Relaxed structures from a DFT study of the ligand transfer F* + AlCl(CH3)2 → CH3* + AlFCl(CH3), which hands CH3 to a top Zr atom (originally bonded to 5 F and 3 O) on fluorinated monoclinic ZrO2(-111), with 18.0 F per nm²

They can include metastable forms and reference structures, such as a clean host or a free molecule. Learned potentials proposed many of the starting structures, and made any amorphous part.

A slab (1 Al, 2 C, 1 Cl, 48 F, 6 H, 48 O and 36 Zr atoms), relaxed in r2SCAN+rVV10 with the first 48 atoms held:
142
Lattice="11.9703 0 0 -4.9808 11.1149 0 0 0 27.5" pbc="T T F"
F 9.416 1.998 6.005
F 3.769 5.708 6.004
F -1.879 9.416 6
F 6.556 1.361 6.582
F 0.907 5.067 6.582
F 7.224 8.771 6.582
F 2.499 2.951 6.812
F 8.819 6.657 6.812
F 3.168 10.36 6.813
F -0.054 2.424 6.918
F 6.268 6.127 6.92
F 0.618 9.832 6.919
F 1.662 0.015 7.116
F 7.983 3.722 7.116
F 2.332 7.427 7.116
F 10.669 0.321 7.457
F 5.018 4.027 7.456
F -0.633 7.733 7.457
Zr 9.733 2.516 7.792
Zr 4.082 6.221 7.793
Zr -1.568 9.925 7.79
O 4.276 0.652 7.855
O -1.375 4.358 7.854
O 4.945 8.062 7.856
Zr 6.382 0.217 8.083
Zr 0.73 3.923 8.081
Zr 7.05 7.628 8.082
Zr 3.832 2.529 8.253
Zr -1.818 6.235 8.253
Zr 4.502 9.94 8.254
F 8.421 0.907 8.529
F 2.77 4.612 8.528
F -2.88 8.319 8.529
Zr 0.496 0.382 8.725
Zr 6.815 4.087 8.724
Zr 1.165 7.793 8.724
F 1.828 2.098 8.913
F 8.149 5.802 8.914
F 2.499 9.507 8.915
O 5.924 2.207 8.965
O 0.273 5.912 8.964
O 6.593 9.617 8.966
O -0.662 2.122 9.224
O 5.658 5.827 9.225
O 0.008 9.533 9.225
O 8.57 3.279 9.473
O 2.92 6.984 9.473
O -2.73 10.69 9.473
O 3.85 2.962 10.218
O -1.799 6.662 10.204
O 4.528 10.379 10.191
O 6.651 0.249 10.518
O 7.329 7.652 10.519
O 1.023 3.959 10.553
O 0.226 0.291 10.842
O 6.539 3.994 10.844
O 0.899 7.69 10.84
Zr -0.114 5.735 11.15
Zr 6.237 9.43 11.126
Zr 5.547 2.029 11.166
O 4.253 0.459 11.32
O -1.405 4.17 11.306
Zr 6.041 6.071 11.334
O 4.912 7.876 11.291
Zr 0.382 9.774 11.319
Zr -0.27 2.376 11.35
Zr 8.608 3.538 11.542
Zr 2.971 7.252 11.514
O -1.588 9.147 11.529
Zr -2.697 10.947 11.543
O 9.737 1.739 11.574
O 4.066 5.441 11.564
Zr 8.432 0.179 11.729
Zr 2.807 3.847 11.792
Zr -2.858 7.587 11.769
O 8.107 5.608 12.024
O 2.446 9.316 12.012
O 1.787 1.899 12.05
O 7.334 1.96 12.367
O 1.679 5.667 12.42
O -3.986 9.365 12.379
O -1.141 6.662 12.709
O 5.136 10.317 12.671
O 4.458 2.897 12.759
O -0.2 2.723 13.401
O 6.089 6.405 13.377
O 0.377 9.956 13.388
O 2.64 0.043 13.637
O 8.952 3.778 13.671
O 3.253 7.468 13.659
F 0.135 0.13 13.941
F 6.482 3.838 13.939
O -3.259 7.406 13.907
O 3.067 11.086 13.859
O 2.392 3.669 13.989
Zr 7.813 5.539 14.114
Zr 2.145 9.246 14.112
Zr 1.512 1.792 14.161
F 0.833 7.477 14.255
F 5.612 1.214 14.361
F 6.196 8.702 14.361
F -0.084 5.106 14.496
Zr 2.074 5.693 14.562
Zr 5.131 10.756 14.623
O 4.107 5.267 14.718
Zr -1.231 7.097 14.739
Zr 7.686 1.963 14.751
Zr 4.577 3.357 14.789
Zr -3.725 9.428 14.77
O 9.8 1.55 14.854
O -1.655 9.011 15.025
Zr -1.384 3.421 15.114
Zr 4.917 7.107 15.119
Zr -0.75 10.808 15.101
F 3.353 1.781 15.355
F -2.436 5.547 15.426
F 3.933 9.229 15.407
F 6.606 5.829 15.735
F 1.046 9.696 15.75
F 0.351 2.216 15.763
F -3.017 10.977 15.922
F 6.158 2.802 15.998
F 8.581 3.334 16.033
F 2.848 6.989 15.994
F 6.47 10.368 16.061
F 7.712 0.728 16.227
F 1.577 4.745 16.321
F 8.074 8.253 16.26
F -0.327 6.899 16.421
F 4.465 0.131 16.921
F -1.008 3.978 16.888
F 5.277 7.606 16.897
Cl 4.122 3.902 17.383
H 1.562 1.845 18.069
Al 1.986 4.392 18.09
C 1.293 2.692 18.704
H 2.778 6.751 18.685
H 0.206 2.702 18.806
H 1.027 6.625 18.814
C 1.965 6.095 19.006
H 1.706 2.484 19.697
H 2.051 5.973 20.088

A slab (1 Al, 2 C, 1 Cl, 48 F, 6 H, 48 O and 36 Zr atoms), relaxed in r2SCAN+rVV10 with the first 48 atoms held:
142
Lattice="11.9703 0 0 -4.9808 11.1149 0 0 0 27.5" pbc="T T F"
F 9.416 1.998 6.005
F 3.769 5.708 6.004
F -1.879 9.416 6
F 6.556 1.361 6.582
F 0.907 5.067 6.582
F 7.224 8.771 6.582
F 2.499 2.951 6.812
F 8.819 6.657 6.812
F 3.168 10.36 6.813
F -0.054 2.424 6.918
F 6.268 6.127 6.92
F 0.618 9.832 6.919
F 1.662 0.015 7.116
F 7.983 3.722 7.116
F 2.332 7.427 7.116
F 10.669 0.321 7.457
F 5.018 4.027 7.456
F -0.633 7.733 7.457
Zr 9.733 2.516 7.792
Zr 4.082 6.221 7.793
Zr -1.568 9.925 7.79
O 4.276 0.652 7.855
O -1.375 4.358 7.854
O 4.945 8.062 7.856
Zr 6.382 0.217 8.083
Zr 0.73 3.923 8.081
Zr 7.05 7.628 8.082
Zr 3.832 2.529 8.253
Zr -1.818 6.235 8.253
Zr 4.502 9.94 8.254
F 8.421 0.907 8.529
F 2.77 4.612 8.528
F -2.88 8.319 8.529
Zr 0.496 0.382 8.725
Zr 6.815 4.087 8.724
Zr 1.165 7.793 8.724
F 1.828 2.098 8.913
F 8.149 5.802 8.914
F 2.499 9.507 8.915
O 5.924 2.207 8.965
O 0.273 5.912 8.964
O 6.593 9.617 8.966
O -0.662 2.122 9.224
O 5.658 5.827 9.225
O 0.008 9.533 9.225
O 8.57 3.279 9.473
O 2.92 6.984 9.473
O -2.73 10.69 9.473
O 3.851 2.962 10.218
O -1.799 6.663 10.204
O 4.527 10.378 10.191
O 6.651 0.25 10.518
O 7.328 7.652 10.519
O 1.023 3.959 10.553
O 0.226 0.291 10.842
O 6.539 3.994 10.845
O 0.899 7.69 10.84
Zr -0.114 5.735 11.15
Zr 6.236 9.43 11.127
Zr 5.546 2.029 11.167
O 4.253 0.459 11.32
Zr -0.27 2.376 11.35
O -1.405 4.17 11.304
Zr 6.041 6.071 11.334
O 4.912 7.876 11.292
Zr 0.382 9.773 11.319
Zr 8.608 3.538 11.543
Zr 2.971 7.252 11.514
O -1.588 9.146 11.529
Zr -2.697 10.946 11.543
O 9.736 1.739 11.573
O 4.066 5.441 11.563
Zr 8.432 0.179 11.73
Zr 2.807 3.847 11.792
Zr -2.858 7.586 11.769
O 1.787 1.899 12.05
O 8.107 5.608 12.024
O 2.446 9.316 12.012
O 7.333 1.96 12.368
O 1.679 5.667 12.42
O -3.986 9.365 12.379
O -1.141 6.663 12.709
O 5.136 10.318 12.671
O 4.459 2.898 12.76
O -0.202 2.721 13.401
O 6.09 6.403 13.378
O 0.375 9.955 13.389
O 2.641 0.043 13.637
O 8.955 3.78 13.669
O 3.252 7.469 13.66
F 0.134 0.13 13.941
F 6.483 3.835 13.942
O -3.259 7.406 13.907
O 3.067 11.085 13.86
O 2.391 3.668 13.989
Zr 7.813 5.538 14.115
Zr 2.144 9.246 14.113
Zr 1.511 1.79 14.16
F 0.832 7.477 14.253
F 5.611 1.213 14.361
F 6.194 8.701 14.36
F -0.085 5.105 14.493
Zr 2.073 5.691 14.562
Zr 5.13 10.756 14.623
O 4.106 5.267 14.713
Zr -1.231 7.096 14.739
Zr 7.683 1.962 14.753
Zr 4.575 3.358 14.79
Zr -3.726 9.427 14.77
O 9.797 1.549 14.859
O -1.656 9.011 15.025
Zr -1.385 3.42 15.112
Zr 4.917 7.106 15.119
Zr -0.75 10.807 15.101
F 3.352 1.781 15.356
F -2.436 5.547 15.427
F 3.933 9.229 15.408
F 6.605 5.827 15.735
F 0.349 2.214 15.761
F 1.043 9.692 15.751
F -3.019 10.976 15.921
F 6.153 2.799 16.001
F 8.575 3.338 16.03
F 2.847 6.986 15.995
F 6.469 10.366 16.061
F 7.706 0.727 16.229
F 1.573 4.741 16.318
F 8.071 8.25 16.258
F -0.327 6.897 16.42
F 4.465 0.134 16.921
F -1.01 3.976 16.888
F 5.276 7.605 16.897
Cl 4.12 3.913 17.382
H 1.574 1.822 18.017
Al 1.973 4.369 18.085
C 1.298 2.652 18.671
H 2.666 6.767 18.666
H 0.212 2.644 18.781
H 0.937 6.529 18.904
C 1.917 6.057 19.025
H 1.726 2.428 19.654
H 2.078 5.924 20.098

A slab (1 Al, 2 C, 1 Cl, 48 F, 6 H, 48 O and 36 Zr atoms), relaxed in r2SCAN+rVV10 with the first 48 atoms held:
142
Lattice="11.9703 0 0 -4.9808 11.1149 0 0 0 27.5" pbc="T T F"
F 9.416 1.998 6.005
F 3.769 5.708 6.004
F -1.879 9.416 6
F 6.556 1.361 6.582
F 0.907 5.067 6.582
F 7.224 8.771 6.582
F 2.499 2.951 6.812
F 8.819 6.657 6.812
F 3.168 10.36 6.813
F -0.054 2.424 6.918
F 6.268 6.127 6.92
F 0.618 9.832 6.919
F 1.662 0.015 7.116
F 7.983 3.722 7.116
F 2.332 7.427 7.116
F 10.669 0.321 7.457
F 5.018 4.027 7.456
F -0.633 7.733 7.457
Zr 9.733 2.516 7.792
Zr 4.082 6.221 7.793
Zr -1.568 9.925 7.79
O 4.276 0.652 7.855
O -1.375 4.358 7.854
O 4.945 8.062 7.856
Zr 6.382 0.217 8.083
Zr 0.73 3.923 8.081
Zr 7.05 7.628 8.082
Zr 3.832 2.529 8.253
Zr -1.818 6.235 8.253
Zr 4.502 9.94 8.254
F 8.421 0.907 8.529
F 2.77 4.612 8.528
F -2.88 8.319 8.529
Zr 0.496 0.382 8.725
Zr 6.815 4.087 8.724
Zr 1.165 7.793 8.724
F 1.828 2.098 8.913
F 8.149 5.802 8.914
F 2.499 9.507 8.915
O 5.924 2.207 8.965
O 0.273 5.912 8.964
O 6.593 9.617 8.966
O -0.662 2.122 9.224
O 5.658 5.827 9.225
O 0.008 9.533 9.225
O 8.57 3.279 9.473
O 2.92 6.984 9.473
O -2.73 10.69 9.473
O 3.851 2.97 10.192
O -1.799 6.674 10.219
O 4.526 10.371 10.195
O 6.655 0.234 10.497
O 0.997 3.959 10.521
O 7.34 7.653 10.544
O 0.227 0.285 10.838
O 6.545 3.999 10.835
O 0.893 7.702 10.844
Zr 5.558 2.015 11.116
Zr 6.233 9.428 11.133
Zr -0.114 5.743 11.169
O 4.246 0.463 11.279
Zr -0.285 2.368 11.315
O -1.403 4.166 11.325
Zr 6.045 6.076 11.34
O 4.919 7.877 11.311
Zr 0.387 9.775 11.33
O 9.723 1.733 11.543
Zr 8.598 3.527 11.53
Zr 2.959 7.247 11.544
Zr -2.69 10.956 11.539
O 4.079 5.446 11.569
O -1.575 9.152 11.575
Zr 8.424 0.179 11.738
Zr 2.775 3.885 11.737
Zr -2.848 7.58 11.809
O 1.757 1.917 12.032
O 8.116 5.595 12.045
O 2.455 9.322 12.031
O 7.312 1.949 12.34
O 1.683 5.671 12.373
O -3.968 9.371 12.401
O 4.481 2.918 12.668
O 5.149 10.358 12.672
O -1.188 6.622 12.764
O -0.28 2.619 13.4
O 6.1 6.376 13.396
O 0.432 10.096 13.389
O 2.688 0.14 13.635
O 8.959 3.68 13.644
O 3.302 7.486 13.684
O 8.057 0.015 13.898
O 2.417 3.68 13.869
F 6.501 3.815 13.939
F 0.822 7.571 13.928
F 0.181 0.117 13.983
O -3.256 7.388 13.972
Zr 1.518 1.83 14.147
Zr 7.83 5.524 14.125
Zr 2.174 9.254 14.127
F 5.57 1.299 14.369
F -0.013 4.95 14.373
F 6.185 8.74 14.355
Zr 4.507 3.352 14.613
Zr 5.144 10.778 14.632
Zr 2.035 5.687 14.746
Zr -3.705 9.396 14.749
Zr 7.615 2 14.794
Zr -1.093 7.091 14.795
O 4.144 5.244 14.901
O -1.603 8.986 14.926
O 9.725 1.555 15.038
Zr -1.401 3.377 15.004
Zr 4.942 7.109 15.137
Zr -0.743 10.821 15.082
F -2.273 5.42 15.226
F 3.298 1.882 15.44
F 3.934 9.292 15.433
F 0.989 9.562 15.742
F 0.334 2.265 15.761
F 6.691 5.886 15.758
F -2.917 10.891 15.934
F 5.886 2.967 16.049
F 8.455 3.461 15.998
F 0.519 6.585 15.99
F 2.937 7.063 16.038
F 6.417 10.461 16.106
F 1.984 4.468 16.234
F 7.462 0.834 16.288
F 7.91 8.363 16.272
F 4.565 0.191 16.876
F -0.992 4.102 16.894
F 5.32 7.658 16.9
Cl -1.784 7.144 17.4
Al -1.192 5.15 18.407
H 8.312 4.482 18.543
H 1.256 5.893 18.534
C 9.162 4.473 19.231
C 0.574 5.332 19.176
H 1.029 4.354 19.358
H 9.288 3.442 19.575
H 8.874 5.065 20.104
H 0.532 5.849 20.139

A slab (1 C, 47 F, 3 H, 48 O and 36 Zr atoms), relaxed in r2SCAN+rVV10 with the first 48 atoms held:
135
Lattice="11.9703 0 0 -4.9808 11.1149 0 0 0 27.5" pbc="T T F"
F 9.416 1.998 6.005
F 3.769 5.708 6.004
F -1.879 9.416 6
F 6.556 1.361 6.582
F 0.907 5.067 6.582
F 7.224 8.771 6.582
F 2.499 2.951 6.812
F 8.819 6.657 6.812
F 3.168 10.36 6.813
F -0.054 2.424 6.918
F 6.268 6.127 6.92
F 0.618 9.832 6.919
F 1.662 0.015 7.116
F 7.983 3.722 7.116
F 2.332 7.427 7.116
F 10.669 0.321 7.457
F 5.018 4.027 7.456
F -0.633 7.733 7.457
Zr 9.733 2.516 7.792
Zr 4.082 6.221 7.793
Zr -1.568 9.925 7.79
O 4.276 0.652 7.855
O -1.375 4.358 7.854
O 4.945 8.062 7.856
Zr 6.382 0.217 8.083
Zr 0.73 3.923 8.081
Zr 7.05 7.628 8.082
Zr 3.832 2.529 8.253
Zr -1.818 6.235 8.253
Zr 4.502 9.94 8.254
F 8.421 0.907 8.529
F 2.77 4.612 8.528
F -2.88 8.319 8.529
Zr 0.496 0.382 8.725
Zr 6.815 4.087 8.724
Zr 1.165 7.793 8.724
F 1.828 2.098 8.913
F 8.149 5.802 8.914
F 2.499 9.507 8.915
O 5.924 2.207 8.965
O 0.273 5.912 8.964
O 6.593 9.617 8.966
O -0.662 2.122 9.224
O 5.658 5.827 9.225
O 0.008 9.533 9.225
O 8.57 3.279 9.473
O 2.92 6.984 9.473
O -2.73 10.69 9.473
O 3.855 2.967 10.197
O -1.8 6.665 10.197
O 4.519 10.376 10.205
O 6.66 0.245 10.526
O 1.007 3.939 10.511
O 7.326 7.66 10.519
O 0.228 0.286 10.844
O 6.542 3.995 10.842
O 0.893 7.698 10.839
Zr 5.562 2.02 11.127
Zr -0.085 5.718 11.119
Zr 6.209 9.443 11.148
O 4.25 0.461 11.308
Zr -0.285 2.357 11.338
O -1.393 4.165 11.321
Zr 6.037 6.075 11.344
O 4.915 7.873 11.304
Zr 0.388 9.773 11.339
Zr 8.605 3.549 11.548
Zr 2.957 7.245 11.545
Zr -2.687 10.95 11.534
O 9.713 1.743 11.554
O 4.079 5.439 11.583
O -1.586 9.141 11.564
Zr 2.772 3.876 11.746
Zr -2.883 7.573 11.738
Zr 8.437 0.177 11.771
O 1.793 1.9 12.034
O 8.089 5.623 12.035
O 2.448 9.314 12.033
O 7.317 1.966 12.388
O 1.671 5.656 12.363
O -3.987 9.366 12.395
O 4.464 2.92 12.679
O -1.164 6.626 12.671
O 5.165 10.357 12.708
O -0.255 2.551 13.399
O 6.094 6.408 13.416
O 0.405 10.032 13.401
O 8.952 3.821 13.643
O 2.634 0.042 13.664
O 3.323 7.483 13.658
O 2.392 3.688 13.905
F 6.449 3.848 13.948
O -3.218 7.383 13.908
O 3.045 11.101 13.913
F 0.851 7.503 13.963
Zr 1.488 1.809 14.145
Zr 2.167 9.228 14.136
F 0.168 0.057 14.186
Zr 7.818 5.524 14.17
F 5.532 1.277 14.352
F -0.08 4.958 14.356
F 6.232 8.788 14.509
Zr 4.464 3.368 14.621
Zr -1.134 7.051 14.61
Zr -3.616 9.374 14.692
Zr 5.097 10.812 14.715
Zr 7.565 2.014 14.769
Zr 1.971 5.685 14.777
O 9.64 1.613 14.969
O 4.072 5.265 14.974
O -1.549 8.934 14.997
Zr -1.44 3.415 15.112
Zr 4.908 7.124 15.119
Zr -0.74 10.802 15.127
F 3.288 1.853 15.421
F -2.319 5.572 15.446
F 3.916 9.257 15.429
F 0.383 2.29 15.768
F 6.661 5.924 15.777
F 1.012 9.607 15.76
F 8.284 3.565 15.917
F 2.739 7.153 15.978
F -2.886 10.823 15.981
F 5.8 2.948 16.056
F 0.196 6.619 16.061
F 7.431 0.864 16.279
F 1.848 4.548 16.3
F 8.062 8.35 16.268
F 6.078 10.608 16.359
F 4.571 0.205 16.908
F 5.18 7.574 16.929
C -1.23 3.726 17.282
H -0.246 4.149 17.503
H 10.705 2.732 17.744
H 9.957 4.347 17.718

A molecule (1 Al, 1 C, 1 Cl, 1 F and 3 H atoms), relaxed in r2SCAN+rVV10:
7
pbc="F F F"
F -0.139 -1.889 -1.391
Al -0.525 -0.806 -0.217
Cl -2.261 -1.213 0.864
C 0.569 0.736 0.125
H 0.922 0.738 1.159
H 1.438 0.777 -0.532
H -0.005 1.656 -0.008
